Relaxed point defects in TiLaNaO4 (Cmc21)

Each is one defect in a periodic cell, named by the atoms that it adds and removes. Nearby atoms may have rearranged, and its site needn't be the most stable one. Unless it was free, the lattice is the bulk crystal's, which may come from another functional.

Na in place of one O atom (La12Na13O47Ti12, charge +3), loosely relaxed in r2SCAN:
84
Lattice="0 0 -10.9419 8.2034 6.1025 -5.4709 8.2034 -6.1025 -5.4709" pbc="T T T"
La 13.781 -1.268 -19.217
O 13.468 1.02 -19.095
O 12.309 -2.717 -17.818
O 10.898 1.186 -16.63
La 13.326 1.311 -16.613
Ti 10.882 3.112 -16.453
O 8.238 -5.035 -16.399
Ti 8.196 -3.205 -16.4
Na 10.772 -1.253 -16.384
O 8.193 -0.965 -16.335
Na 8.192 4.869 -16.332
O 14.06 -0.847 -16.226
O 6.814 -3.122 -15.062
O 12.28 -2.853 -15.079
O 9.528 2.98 -15.06
O 9.557 -3.1 -15.025
O 6.841 2.942 -15.033
O 12.263 2.963 -15.035
Na 8.211 -4.823 -13.845
La 8.19 -1.253 -13.829
La 13.746 -1.241 -13.751
Ti 5.464 -2.891 -13.687
Ti 10.934 -2.87 -13.682
O 5.701 -1.085 -13.676
O 10.708 -1.068 -13.665
Ti 8.209 3.058 -13.697
Na 5.464 1.239 -13.601
Na 10.956 1.247 -13.605
O 8.18 4.965 -13.64
O 8.208 1.01 -13.468
O 13.546 0.991 -13.388
O 6.886 -3.241 -12.309
O 9.531 -3.178 -12.273
O 4.082 -2.792 -12.314
O 12.323 -2.826 -12.329
O 6.837 3.04 -12.287
O 9.601 3.036 -12.322
Na 8.255 4.467 -11.088
O 5.286 1.194 -11.011
O 11.089 1.168 -10.996
La 8.221 1.306 -11.016
Ti 5.447 3.013 -10.972
Ti 10.985 3.003 -10.979
Ti 8.188 -2.887 -10.941
Na 5.322 -1.161 -10.902
Na 11.105 -1.17 -10.913
La 2.772 1.304 -10.891
La 13.622 1.295 -10.94
O 8.171 -1.078 -10.759
O 2.705 -0.996 -10.666
O 13.705 -1.004 -10.693
Na 7.865 -5.596 -9.96
O 9.437 -3.658 -9.662
O 6.822 -3.566 -9.705
O 6.833 2.884 -9.581
O 9.547 2.901 -9.608
O 10.578 -1.243 -8.564
O 5.747 -1.23 -8.499
O 8.213 5.041 -8.463
Ti 5.499 -3.053 -8.288
Na 10.894 1.174 -8.3
Ti 8.199 3.119 -8.257
Ti 10.929 -3.021 -8.248
La 2.691 -1.282 -8.237
O 2.89 1.024 -8.152
Na 5.487 1.182 -8.243
La 8.189 -1.248 -8.044
O 8.213 1.076 -7.966
Na 8.403 -4.835 -7.73
O 6.877 -3.071 -6.865
O 9.549 3.282 -6.856
O 9.575 -3.01 -6.811
O 4.133 -2.795 -6.841
O 6.863 3.253 -6.836
O 5.452 1.164 -5.684
La 2.953 1.323 -5.639
Na 5.597 -1.247 -5.467
La 8.223 1.336 -5.548
Ti 5.509 3.037 -5.507
O 2.453 -0.914 -5.351
O 4.1 -2.886 -4.106
O 4.08 2.961 -4.122
La 2.643 -1.221 -2.849
O 2.817 1.013 -2.407

Na in place of one La atom (La11Na13O48Ti12, charge -2), loosely relaxed in r2SCAN:
84
Lattice="0 0 -10.9419 8.2034 6.1025 -5.4709 8.2034 -6.1025 -5.4709" pbc="T T T"
La 13.738 -1.301 -19.183
O 13.769 0.98 -18.905
O 12.315 -2.96 -17.769
O 10.837 1.093 -16.591
La 13.81 1.309 -16.515
Ti 8.205 -3.008 -16.365
Na 11 -1.225 -16.418
La 8.204 1.268 -16.405
Ti 10.945 2.921 -16.445
Na 8.205 4.844 -16.314
O 13.708 -0.979 -16.193
O 6.807 -3.087 -15.06
O 9.594 -3.08 -15.049
O 12.317 2.845 -15.042
O 6.812 2.931 -15.02
O 9.588 2.956 -15.029
O 5.178 -1.084 -13.936
O 11.233 -1.085 -13.934
Na 8.198 -1.258 -13.815
La 13.71 -1.29 -13.772
O 8.167 4.981 -13.829
Na 8.208 -4.841 -13.684
Ti 5.492 -2.847 -13.708
Ti 10.92 -2.849 -13.708
Na 5.478 1.188 -13.676
Na 10.929 1.185 -13.675
Ti 8.209 3.08 -13.687
O 8.215 1.072 -13.47
O 13.751 0.976 -13.421
O 4.097 -2.973 -12.306
O 12.32 -2.981 -12.316
O 6.789 -2.778 -12.288
O 9.629 -2.774 -12.279
O 6.851 3.182 -12.268
O 9.573 3.2 -12.284
O 8.204 -4.874 -11.188
O 5.552 1.046 -11.19
O 10.842 1.048 -11.191
La 8.206 1.211 -11.101
Ti 8.205 -2.943 -11.027
La 2.622 1.279 -10.997
La 13.787 1.281 -10.993
Ti 5.463 2.856 -10.964
Ti 10.948 2.859 -10.963
Na 8.205 4.863 -10.967
Na 5.394 -1.238 -10.862
Na 11.018 -1.237 -10.86
O 2.775 -0.988 -10.674
O 13.639 -0.988 -10.671
O 8.205 -1.005 -10.559
O 6.839 -3.159 -9.565
O 9.565 -3.174 -9.562
O 4.101 2.792 -9.579
O 9.575 2.841 -9.56
O 12.297 2.793 -9.57
O 6.821 2.839 -9.546
O 8.201 4.956 -8.452
O 5.396 -1.127 -8.346
O 10.955 -1.127 -8.347
Ti 5.483 -2.978 -8.238
Ti 10.933 -2.978 -8.236
La 2.707 -1.301 -8.246
La 8.219 -1.278 -8.177
Ti 8.205 3.096 -8.236
Na 8.205 -4.828 -8.144
Na 5.424 1.228 -8.141
Na 10.986 1.227 -8.144
O 2.622 0.98 -7.969
O 8.201 1.009 -7.882
O 4.107 -2.973 -6.814
O 6.84 -2.953 -6.841
O 9.578 -2.961 -6.832
O 6.854 3.224 -6.804
O 9.567 3.221 -6.816
O 5.568 1.092 -5.652
O 8.204 -4.95 -5.552
La 2.608 1.303 -5.577
Na 5.412 -1.224 -5.48
O 8.206 -1.016 -5.521
Ti 5.466 2.921 -5.503
O 2.71 -0.981 -5.252
O 4.084 2.858 -4.108
La 2.697 -1.294 -2.833
O 2.664 0.973 -2.484

Na in place of one Ti atom (La12Na13O48Ti11, charge -3), relaxed in r2SCAN:
84
Lattice="0 0 -10.9419 8.2034 6.1025 -5.4709 8.2034 -6.1025 -5.4709" pbc="T T T"
La 13.675 -1.271 -19.182
O 13.693 0.992 -18.762
O 10.85 1.137 -16.649
Na 8.205 -2.909 -16.412
Na 10.961 -1.197 -16.387
La 13.701 1.301 -16.419
Ti 10.934 2.978 -16.44
Na 8.205 4.748 -16.306
O 13.582 -0.984 -16.181
O 8.207 -0.757 -16.049
O 12.26 2.842 -15.06
O 6.836 2.935 -15
O 9.557 2.941 -15.013
O 6.808 -3.292 -14.894
O 9.58 -3.306 -14.873
O 5.358 -1.137 -13.939
O 11.029 -1.142 -13.937
La 8.215 -1.294 -13.826
La 13.631 -1.301 -13.806
O 8.197 5.018 -13.819
Ti 5.473 -3.002 -13.72
Ti 10.936 -3.009 -13.721
Na 5.476 1.216 -13.671
Na 10.933 1.218 -13.666
Na 8.192 -4.837 -13.595
Ti 8.204 3.159 -13.648
O 13.748 0.971 -13.54
O 8.205 1 -13.4
O 4.173 3.079 -12.363
O 4.085 -2.895 -12.275
O 12.343 -2.905 -12.298
O 6.824 -2.806 -12.263
O 6.858 3.236 -12.252
O 9.569 3.235 -12.272
O 9.606 -2.809 -12.242
O 5.663 1.032 -11.198
O 10.75 1.036 -11.196
O 8.204 -4.923 -11.094
La 2.288 1.274 -11.081
La 14.116 1.275 -11.088
Ti 8.205 -3.035 -10.971
La 8.206 1.254 -10.973
Ti 5.428 2.807 -10.981
Ti 10.983 2.813 -10.979
Na 8.206 4.872 -10.97
Na 5.382 -1.223 -10.906
Na 11.042 -1.22 -10.905
O 2.716 -0.987 -10.658
O 13.688 -0.985 -10.659
O 8.207 -0.995 -10.595
O 6.818 -3.117 -9.571
O 9.573 -3.123 -9.552
O 4.089 2.759 -9.592
O 12.296 2.76 -9.568
O 9.594 2.897 -9.565
O 6.796 2.883 -9.547
O 8.189 5.002 -8.56
O 5.256 -1.082 -8.441
O 11.145 -1.085 -8.444
Na 8.201 -4.886 -8.265
Ti 8.203 3.208 -8.269
Ti 5.451 -2.92 -8.236
Ti 10.961 -2.926 -8.233
La 2.74 -1.272 -8.237
La 8.214 -1.32 -8.195
Na 5.442 1.217 -8.15
Na 10.964 1.215 -8.149
O 8.208 0.969 -7.995
O 2.715 0.988 -7.819
O 4.056 -3.018 -6.868
O 6.716 -2.79 -6.919
O 9.715 -2.786 -6.898
O 9.558 3.281 -6.856
O 6.865 3.28 -6.84
O 8.204 -5.25 -5.825
O 5.568 1.133 -5.707
La 8.207 1.377 -5.558
La 2.694 1.301 -5.478
Ti 5.476 2.97 -5.499
Na 5.46 -1.197 -5.449
O 2.82 -0.985 -5.241
O 4.131 2.841 -4.139
La 2.787 -1.3 -2.864
O 2.656 0.973 -2.593

Na in place of one Ti atom (La12Na13O48Ti11, charge -2, atomic moments summing to 0.8 μB), loosely relaxed in r2SCAN:
84
Lattice="0 0 -10.9419 8.2034 6.1025 -5.4709 8.2034 -6.1025 -5.4709" pbc="T T T"
La 13.662 -1.265 -19.182
O 13.627 0.976 -18.739
O 12.371 -2.993 -17.817
O 10.888 1.149 -16.631
Na 8.208 -2.985 -16.381
Na 10.953 -1.192 -16.42
La 13.678 1.294 -16.419
Ti 10.936 2.983 -16.444
Na 8.203 4.746 -16.301
O 13.608 -1.005 -16.174
O 8.185 -0.801 -16.115
O 12.249 2.922 -15.05
O 6.83 2.939 -15
O 9.551 2.948 -15.028
O 6.773 -3.407 -14.919
O 9.609 -3.42 -14.886
O 5.426 -1.15 -13.971
O 10.948 -1.152 -13.974
La 8.216 -1.295 -13.852
La 13.632 -1.298 -13.788
O 8.197 5.026 -13.843
Ti 5.483 -3.003 -13.716
Ti 10.928 -3.003 -13.715
Na 5.488 1.214 -13.676
Na 10.918 1.214 -13.672
Ti 8.205 3.174 -13.665
Na 8.194 -4.856 -13.576
O 13.625 0.971 -13.568
O 8.207 0.986 -13.407
O 4.093 -2.853 -12.266
O 12.348 -2.858 -12.303
O 6.842 -2.817 -12.286
O 6.872 3.237 -12.254
O 9.572 3.233 -12.289
O 9.605 -2.82 -12.249
O 5.601 1.057 -11.186
O 10.818 1.064 -11.184
O 8.21 -4.934 -11.091
La 2.592 1.343 -11.077
La 13.803 1.335 -11.077
Ti 8.205 -3.056 -10.973
La 8.205 1.243 -10.979
Ti 5.466 2.866 -10.978
Ti 10.946 2.875 -10.974
Na 5.445 -1.225 -10.887
Na 10.982 -1.226 -10.885
Na 8.219 4.887 -10.949
O 2.683 -0.931 -10.667
O 13.717 -0.935 -10.663
O 8.204 -0.998 -10.579
O 6.805 -3.137 -9.589
O 4.104 2.798 -9.586
O 12.275 2.79 -9.552
O 9.57 2.895 -9.571
O 9.568 -3.14 -9.549
O 6.809 2.873 -9.542
O 8.176 5.009 -8.529
O 5.363 -1.085 -8.376
O 11.059 -1.08 -8.391
Na 8.194 -4.871 -8.316
Ti 8.202 3.208 -8.259
Ti 5.462 -2.936 -8.239
Ti 10.95 -2.928 -8.237
La 2.759 -1.266 -8.245
La 8.207 -1.327 -8.167
Na 5.452 1.225 -8.143
Na 10.942 1.225 -8.148
O 8.213 0.971 -7.967
O 2.796 0.971 -7.797
O 6.747 -2.962 -6.92
O 9.707 -2.91 -6.88
O 9.564 3.279 -6.853
O 4.077 -2.975 -6.836
O 6.871 3.273 -6.824
O 8.201 -5.262 -5.967
O 5.525 1.148 -5.687
La 8.2 1.366 -5.555
Na 5.476 -1.188 -5.477
La 2.715 1.295 -5.474
Ti 5.47 2.98 -5.502
O 2.788 -1.004 -5.228
O 4.127 2.922 -4.143
La 2.799 -1.294 -2.84
O 2.764 0.976 -2.613

La in place of one O atom (La13Na12O47Ti12, charge +5), loosely relaxed in r2SCAN:
84
Lattice="0 0 -10.9419 8.2034 6.1025 -5.4709 8.2034 -6.1025 -5.4709" pbc="T T T"
La 13.899 -1.269 -19.352
O 13.358 0.994 -19.218
O 12.277 -2.457 -17.768
La 12.901 1.117 -16.842
O 10.69 1.117 -16.709
La 8.307 1.339 -16.467
Ti 10.866 3.297 -16.449
Na 10.656 -1.284 -16.317
O 8.218 -0.984 -16.337
Na 8.112 4.867 -16.33
O 14.066 -0.858 -16.183
O 12.352 2.886 -15.184
O 9.65 -3.061 -15.104
O 6.938 3.046 -15.121
O 12.358 -2.92 -15.035
O 9.656 3.004 -14.991
O 6.945 -3.135 -14.878
Na 8.323 -4.837 -13.852
La 8.204 -1.201 -13.853
Ti 5.496 -2.971 -13.693
Ti 10.879 -2.912 -13.679
O 10.944 -1.054 -13.677
Ti 8.261 3.072 -13.699
O 13.822 1.002 -13.552
O 8.148 1.059 -13.592
Na 5.527 1.187 -13.578
Na 10.928 1.299 -13.644
O 8.252 4.986 -13.633
La 13.498 -1.339 -13.509
O 5.79 -1.19 -13.418
O 9.466 -3.021 -12.377
O 3.965 -2.881 -12.409
O 6.802 3.121 -12.364
O 12.239 3.051 -12.403
O 12.268 -2.971 -12.263
O 9.547 2.934 -12.255
O 6.783 -3.599 -12.041
Na 8.41 4.492 -11.111
Ti 8.139 -2.857 -11.034
Na 5.413 -1.204 -10.961
O 8.065 -1.026 -11.006
O 5.41 1.31 -11.025
La 8.06 1.299 -11.019
La 13.683 1.324 -10.967
Ti 10.976 2.885 -10.96
Na 11.085 -1.191 -10.94
O 13.7 -1.003 -10.878
O 11.133 1.092 -10.879
Ti 5.532 3.221 -10.939
La 3.004 1.347 -10.799
O 2.794 -0.962 -10.671
O 9.227 -4.053 -9.954
La 7.349 -5.417 -9.589
O 6.923 3.063 -9.627
O 9.647 2.955 -9.529
O 6.974 -3.011 -9.427
O 10.355 -1.394 -8.725
Na 10.763 1.03 -8.472
O 8.383 5.159 -8.475
Ti 5.413 -2.943 -8.29
O 5.368 -1.112 -8.31
O 2.807 1.073 -8.175
Na 5.47 1.25 -8.203
Ti 8.218 3.072 -8.235
Ti 11.047 -2.991 -8.122
La 2.715 -1.251 -8.122
O 8.211 1.127 -8.079
La 8.127 -1.282 -8.032
Na 8.972 -5.157 -7.383
O 9.547 -3.082 -6.854
O 6.804 3.185 -6.912
O 9.472 3.395 -6.784
O 6.761 -2.945 -6.717
Na 5.513 -1.229 -5.59
O 5.486 1.111 -5.566
La 2.914 1.31 -5.62
Ti 8.19 -3.191 -5.469
O 2.596 -0.97 -5.503
Ti 5.525 2.935 -5.469
O 8.096 -5.019 -5.399
O 4.242 -2.818 -4.195
O 4.149 3.016 -4.059
La 2.757 -1.268 -2.931
O 2.968 1.082 -2.433

La in place of one Na atom (La13Na11O48Ti12, charge +2), relaxed in r2SCAN:
84
Lattice="0 0 -10.9419 8.2034 6.1025 -5.4709 8.2034 -6.1025 -5.4709" pbc="T T T"
La 13.639 -1.346 -19.245
O 13.866 0.936 -18.941
O 12.291 -2.921 -17.768
O 10.941 1.107 -16.629
La 13.658 1.269 -16.481
Ti 10.938 2.931 -16.453
O 8.202 -4.978 -16.393
Na 10.976 -1.211 -16.412
Na 8.203 4.841 -16.41
O 8.202 -1.001 -16.211
O 13.646 -0.997 -16.148
O 6.842 -3.138 -15.029
O 9.557 -3.138 -15.027
O 6.83 2.913 -15.04
O 9.569 2.906 -15.044
O 12.299 2.884 -15.03
O 5.46 -1.066 -13.862
O 10.931 -1.066 -13.86
O 8.208 5.003 -13.888
La 8.203 -1.214 -13.753
La 8.201 -4.865 -13.699
Ti 5.439 -2.868 -13.707
Ti 10.962 -2.866 -13.708
La 13.708 -1.263 -13.736
Ti 8.2 3.077 -13.698
Na 5.44 1.242 -13.632
Na 10.967 1.24 -13.632
O 13.685 0.996 -13.427
O 8.195 1.051 -13.426
O 6.869 -2.917 -12.357
O 9.538 -2.923 -12.354
O 4.133 -2.932 -12.298
O 12.275 -2.931 -12.304
O 6.839 3.225 -12.303
O 9.568 3.215 -12.307
O 8.197 -4.991 -11.251
O 5.508 1.127 -11.116
O 10.907 1.126 -11.114
La 2.744 1.28 -11.005
La 8.198 1.294 -10.967
La 13.652 1.282 -11.007
Ti 5.47 2.962 -10.964
Ti 10.933 2.961 -10.966
Ti 8.201 -3.076 -10.937
Na 5.426 -1.209 -10.896
Na 10.976 -1.21 -10.893
Na 8.202 4.859 -10.887
O 2.764 -1.005 -10.731
O 8.207 -1.033 -10.721
O 13.638 -1.005 -10.727
O 6.84 -3.227 -9.593
O 9.564 -3.235 -9.594
O 4.094 2.886 -9.553
O 6.838 2.93 -9.563
O 9.561 2.929 -9.567
O 12.305 2.886 -9.549
O 5.494 -1.138 -8.396
O 10.896 -1.143 -8.393
O 8.197 5.009 -8.366
La 2.76 -1.345 -8.307
La 8.208 -1.279 -8.266
Ti 5.466 -2.972 -8.24
Ti 10.938 -2.982 -8.24
Na 5.542 1.225 -8.203
Na 10.861 1.225 -8.208
Ti 8.203 3.172 -8.238
Na 8.201 -4.866 -8.147
O 2.535 0.935 -8
O 8.199 0.987 -8.007
O 6.853 -2.951 -6.845
O 9.554 -2.956 -6.841
O 4.116 -2.918 -6.821
O 6.84 3.182 -6.832
O 9.568 3.179 -6.838
O 5.469 1.111 -5.684
La 8.197 1.296 -5.587
Ti 8.2 -3.074 -5.529
Na 5.427 -1.209 -5.467
La 2.744 1.268 -5.544
Ti 5.464 2.938 -5.511
O 2.756 -0.996 -5.207
O 4.103 2.885 -4.09
La 2.704 -1.265 -2.794
O 2.717 0.996 -2.484

La in place of one Ti atom (La13Na12O48Ti11, charge -1), loosely relaxed in r2SCAN:
84
Lattice="0 0 -10.9419 8.2034 6.1025 -5.4709 8.2034 -6.1025 -5.4709" pbc="T T T"
La 13.78 -1.051 -19.341
O 13.23 0.899 -18.414
O 12.444 -2.774 -17.917
O 11.012 1.169 -16.498
Ti 10.99 3.021 -16.469
La 8.248 1.278 -16.379
Na 10.948 -1.181 -16.253
La 13.605 1.25 -16.195
O 13.643 -1.069 -16.009
O 8.65 -0.791 -15.809
O 9.524 3.004 -15.074
O 6.79 2.992 -14.966
O 12.243 2.953 -15.004
O 6.456 -4.537 -14.906
O 9.521 -3.381 -14.747
O 6.265 -1.805 -14.462
O 8.155 5.084 -13.905
Ti 5.505 -3.369 -13.755
Na 10.838 1.288 -13.781
Ti 10.982 -3.13 -13.665
La 13.657 -1.39 -13.692
O 11.056 -1.221 -13.689
Na 5.413 1.414 -13.694
Ti 8.177 3.226 -13.699
O 13.776 0.959 -13.575
La 8.403 -1.212 -13.506
Na 8.344 -4.921 -13.419
O 8.22 1.127 -13.431
O 6.91 -3.172 -12.339
O 4.171 -2.706 -12.331
O 9.574 3.33 -12.328
O 6.908 3.361 -12.228
O 9.673 -2.955 -12.119
La 13.272 1.15 -11.294
O 5.604 1.168 -11.324
O 10.886 1.164 -11.313
La 2.574 1.294 -11.194
Na 10.954 -1.26 -11.012
Na 5.432 -1.154 -10.979
La 8.145 1.367 -11.044
Ti 5.438 2.992 -11.012
Ti 10.875 3.052 -10.976
O 8.244 -5.048 -10.9
Ti 8.182 -3.205 -10.944
O 13.53 -1.06 -10.878
O 8.204 -0.95 -10.885
O 2.685 -1.01 -10.802
Na 8.139 4.854 -10.817
O 4.017 2.798 -9.658
O 6.785 -2.96 -9.592
O 9.516 2.87 -9.639
O 9.532 -3.171 -9.477
O 12.226 2.817 -9.54
O 6.757 2.855 -9.498
O 5.078 -0.871 -8.663
O 10.968 -0.996 -8.614
La 2.631 -1.203 -8.36
La 8.382 -1.212 -8.43
O 8.298 4.907 -8.414
Na 8.173 -4.982 -8.299
Ti 5.418 -2.587 -8.287
Ti 10.989 -2.786 -8.238
Ti 8.172 3.062 -8.207
Na 5.484 1.247 -8.12
O 8.212 1.008 -7.975
Na 10.927 1.237 -8.035
O 2.661 0.962 -7.75
O 6.741 -2.186 -7.023
O 4.102 -2.803 -6.857
O 4.242 2.933 -6.899
O 9.629 3.081 -6.891
O 9.746 -2.704 -6.846
O 6.916 3.205 -6.765
O 8.578 -5.131 -6.041
Na 5.195 -1.146 -5.459
O 5.642 1.052 -5.506
Ti 5.483 2.894 -5.471
Na 8.23 4.914 -5.508
La 2.693 1.285 -5.365
La 7.875 -3.079 -5.294
O 2.787 -1.044 -5.151
O 4.082 2.943 -4.187
La 2.613 -1.339 -2.768
O 2.916 0.956 -2.653

Ti in place of one O atom (La12Na12O47Ti13, charge +4), relaxed in r2SCAN:
84
Lattice="0 0 -10.9419 8.2034 6.1025 -5.4709 8.2034 -6.1025 -5.4709" pbc="T T T"
La 13.583 -1.308 -19.143
O 13.508 1.015 -19.096
O 12.265 -2.993 -17.811
O 10.757 1.281 -16.674
La 13.444 1.319 -16.563
Ti 10.875 3.161 -16.521
Na 10.865 -1.214 -16.441
O 8.221 -0.973 -16.392
O 13.604 -0.998 -16.444
La 8.189 1.341 -16.371
Na 7.874 4.823 -15.967
O 9.608 -3.139 -15.119
O 12.309 2.997 -15.13
O 9.488 3.078 -15.1
O 6.903 -3.151 -14.973
O 12.336 -2.961 -15.035
O 6.768 3.001 -15.027
O 14.081 1.055 -14.023
La 8.188 -1.275 -13.9
La 13.78 -1.255 -13.865
Na 8.261 -4.856 -13.809
O 5.537 -1.116 -13.837
O 10.738 -1.03 -13.811
Na 10.763 1.3 -13.778
Ti 5.506 -2.978 -13.71
Ti 10.94 -2.83 -13.731
Ti 8.176 3.181 -13.69
O 8.176 0.997 -13.629
Na 5.537 1.24 -13.632
O 8.082 5.019 -13.64
O 4.066 -2.857 -12.38
O 12.31 -2.803 -12.358
O 12.271 2.756 -12.42
O 9.538 -3.143 -12.327
O 6.82 3.036 -12.309
O 9.552 3.071 -12.345
O 6.805 -3.101 -12.226
La 8.231 1.265 -11.084
Ti 8.214 -2.908 -11.012
Ti 10.949 2.893 -11.031
Ti 5.503 3.026 -10.974
Na 8.2 4.778 -11.003
Na 5.373 -1.214 -10.92
Na 11.005 -1.192 -10.856
O 10.735 1.086 -10.87
O 5.457 1.15 -10.894
La 13.681 1.282 -10.862
O 8.325 -1.05 -10.786
La 2.966 1.317 -10.823
O 13.58 -0.99 -10.65
O 2.719 -0.942 -10.662
O 12.366 2.996 -9.674
O 9.413 -3.804 -9.649
O 6.878 3.116 -9.576
O 9.562 3.147 -9.618
O 7.009 -2.916 -9.41
Ti 7.813 -4.803 -8.937
O 8.125 5.607 -8.758
O 10.635 -1.354 -8.397
Na 5.42 1.221 -8.265
Na 10.952 1.17 -8.296
Ti 10.93 -3.238 -8.237
Ti 5.447 -2.923 -8.237
La 2.753 -1.293 -8.241
O 5.305 -1.12 -8.176
O 2.847 1.032 -8.166
Ti 8.271 3.007 -8.249
La 8.301 -1.28 -8.044
O 8.283 1.179 -8.022
O 9.563 3.595 -6.969
O 9.451 -3.227 -6.923
O 6.917 3.446 -6.865
O 6.753 -3.028 -6.756
O 5.551 1.237 -5.775
La 2.936 1.29 -5.752
Na 5.55 -1.186 -5.579
O 2.878 -1.029 -5.572
Ti 5.486 3.082 -5.552
Ti 8.203 -3.304 -5.516
O 7.99 -5.121 -5.399
O 4.01 2.876 -4.176
La 2.963 -1.27 -3.066
O 2.844 0.906 -2.381
Na 0.904 -0.237 -1.335

Ti in place of one O atom (La12Na12O47Ti13, charge +6), loosely relaxed in r2SCAN:
84
Lattice="0 0 -10.9419 8.2034 6.1025 -5.4709 8.2034 -6.1025 -5.4709" pbc="T T T"
La 13.53 -1.255 -19.185
O 13.887 1.051 -19.075
La 13.965 1.269 -16.683
Na 10.885 -1.192 -16.461
O 13.708 -1.01 -16.488
Ti 11.011 3.195 -16.541
Ti 8.257 -3.038 -16.443
O 8.29 -4.919 -16.289
Na 8.142 4.953 -16.339
O 10.266 1.428 -16.115
O 12.191 -2.943 -15.155
O 6.795 -2.908 -15.088
O 6.868 3.073 -15.1
O 9.543 -2.885 -14.949
O 11.885 2.728 -14.766
Ti 10.454 1.352 -14.254
O 8.515 1.155 -14.155
La 13.846 -1.228 -14.01
O 10.788 -0.379 -14.017
Na 8.25 -4.957 -13.755
La 8.231 -1.226 -13.845
O 5.214 -1.056 -13.836
Na 5.218 1.267 -13.764
O 8.585 4.851 -13.83
Ti 10.959 -3.091 -13.698
Ti 5.475 -2.852 -13.734
Ti 8.101 3.126 -13.657
O 13.647 0.957 -13.395
O 9.892 2.727 -12.804
O 12.342 -2.538 -12.487
O 6.895 -2.747 -12.4
O 4.185 2.989 -12.432
O 9.68 -2.633 -12.265
O 6.965 3.038 -12.266
O 4.221 -3.079 -12.141
Na 11.87 -0.312 -12.133
O 8.26 -4.845 -11.229
La 2.709 1.238 -11.076
Ti 8.21 -2.975 -11.014
Ti 10.976 2.75 -10.958
Ti 5.404 2.924 -10.981
Na 8.3 4.944 -10.985
O 5.378 1.097 -10.929
Na 5.576 -1.212 -10.847
O 10.689 0.975 -10.843
La 13.946 1.337 -10.825
O 13.636 -0.927 -10.663
La 8.126 1.267 -10.749
O 2.672 -1.117 -10.607
O 8.091 -0.992 -10.635
Na 10.538 -1.25 -10.424
O 9.467 3.106 -9.791
O 6.669 -3.2 -9.678
O 12.197 -3.038 -9.679
O 6.776 2.989 -9.578
O 9.459 -3.074 -9.489
O 12.192 2.857 -9.464
O 8.172 5.077 -8.474
O 5.38 -1.27 -8.256
Na 5.46 1.228 -8.269
Na 10.783 1.233 -8.277
Ti 8.211 3.257 -8.255
Na 8.258 -4.825 -8.202
Ti 5.448 -3.201 -8.191
Ti 10.898 -2.939 -8.2
La 8.002 -1.318 -8.209
O 8.154 1.059 -8.211
O 11.022 -1.085 -8.147
La 2.901 -1.266 -8.008
O 2.786 1.202 -8.03
O 9.671 3.24 -6.963
O 6.943 -3.124 -6.923
O 6.864 3.314 -6.877
O 9.671 -2.979 -6.733
O 4.253 -3.109 -6.626
O 5.33 1.313 -5.743
La 7.897 1.301 -5.715
Ti 5.395 3.188 -5.579
Na 5.402 -1.201 -5.544
O 2.711 -0.965 -5.514
O 8.089 -0.997 -5.522
La 2.694 1.371 -5.461
La 2.708 -1.236 -3.056
O 2.672 1.021 -2.65

Ti in place of one Na atom (La12Na11O48Ti13, charge +3), loosely relaxed in r2SCAN:
84
Lattice="0 0 -10.9419 8.2034 6.1025 -5.4709 8.2034 -6.1025 -5.4709" pbc="T T T"
La 13.764 -1.241 -19.222
O 13.421 0.982 -18.878
O 12.379 -2.897 -17.867
O 10.824 1.197 -16.513
Na 10.946 -1.185 -16.431
La 13.489 1.239 -16.444
Ti 10.934 3.065 -16.439
O 8.144 -0.99 -16.253
Na 8.164 4.891 -16.286
O 13.596 -1.043 -16.173
O 6.672 -3.319 -15.241
O 9.476 3.158 -15.056
O 12.225 2.939 -14.98
O 6.839 3.053 -14.965
O 9.281 -3.409 -14.753
O 10.875 -1.156 -14.004
La 8.1 -1.346 -13.867
O 5.614 -1.258 -13.766
La 13.705 -1.288 -13.764
O 8.104 5.782 -13.801
Ti 5.478 -3.158 -13.744
Ti 10.939 -2.916 -13.691
Na 5.4 1.199 -13.683
Na 10.988 1.171 -13.705
Ti 8.206 2.857 -13.642
O 8.246 1.04 -13.471
O 13.543 0.976 -13.521
Ti 8.621 -4.828 -13.206
O 7.151 -3.341 -12.616
O 12.373 -2.991 -12.41
O 9.585 3.337 -12.382
O 6.943 3.318 -12.276
O 4.208 -2.912 -12.212
O 9.674 -2.817 -12.194
O 8.539 -5.065 -11.362
O 5.619 1.147 -11.226
O 10.877 1.16 -11.179
La 13.502 1.25 -11.102
La 2.725 1.255 -11.122
Ti 5.464 2.971 -10.973
Ti 10.906 3.008 -10.98
Ti 8.228 -2.99 -10.903
Na 5.421 -1.182 -10.908
Na 10.996 -1.208 -10.879
Na 8.258 4.869 -10.93
O 13.651 -0.999 -10.779
La 8.136 1.248 -10.826
O 8.052 -1.109 -10.741
O 2.844 -0.982 -10.708
O 6.732 -3.337 -9.767
O 3.975 2.776 -9.658
O 12.237 -3.021 -9.629
O 9.49 2.981 -9.645
O 9.44 -3.239 -9.46
O 6.76 2.887 -9.514
O 12.217 2.883 -9.517
O 8.054 5.041 -8.463
O 5.586 -1.146 -8.4
O 10.758 -1.085 -8.368
Ti 5.466 -2.975 -8.268
La 2.745 -1.317 -8.277
Na 8.165 -4.895 -8.213
Ti 10.953 -2.882 -8.208
Na 10.904 1.223 -8.172
Ti 8.215 3.261 -8.236
La 8.216 -1.298 -8.083
Na 5.609 1.245 -8.117
O 8.211 1 -8.04
O 2.343 0.977 -7.814
O 6.922 -3.098 -6.971
O 9.637 3.281 -6.912
O 4.147 -2.873 -6.813
O 6.907 3.185 -6.78
O 9.677 -2.911 -6.67
O 8.375 -5.091 -5.789
La 8.235 1.324 -5.618
Ti 8.171 -3.343 -5.524
O 5.501 1.165 -5.507
Ti 5.485 3.009 -5.492
Na 5.501 -1.242 -5.435
La 2.792 1.289 -5.366
O 2.822 -1.015 -5.197
La 2.898 -1.306 -2.815
O 2.848 0.996 -2.617
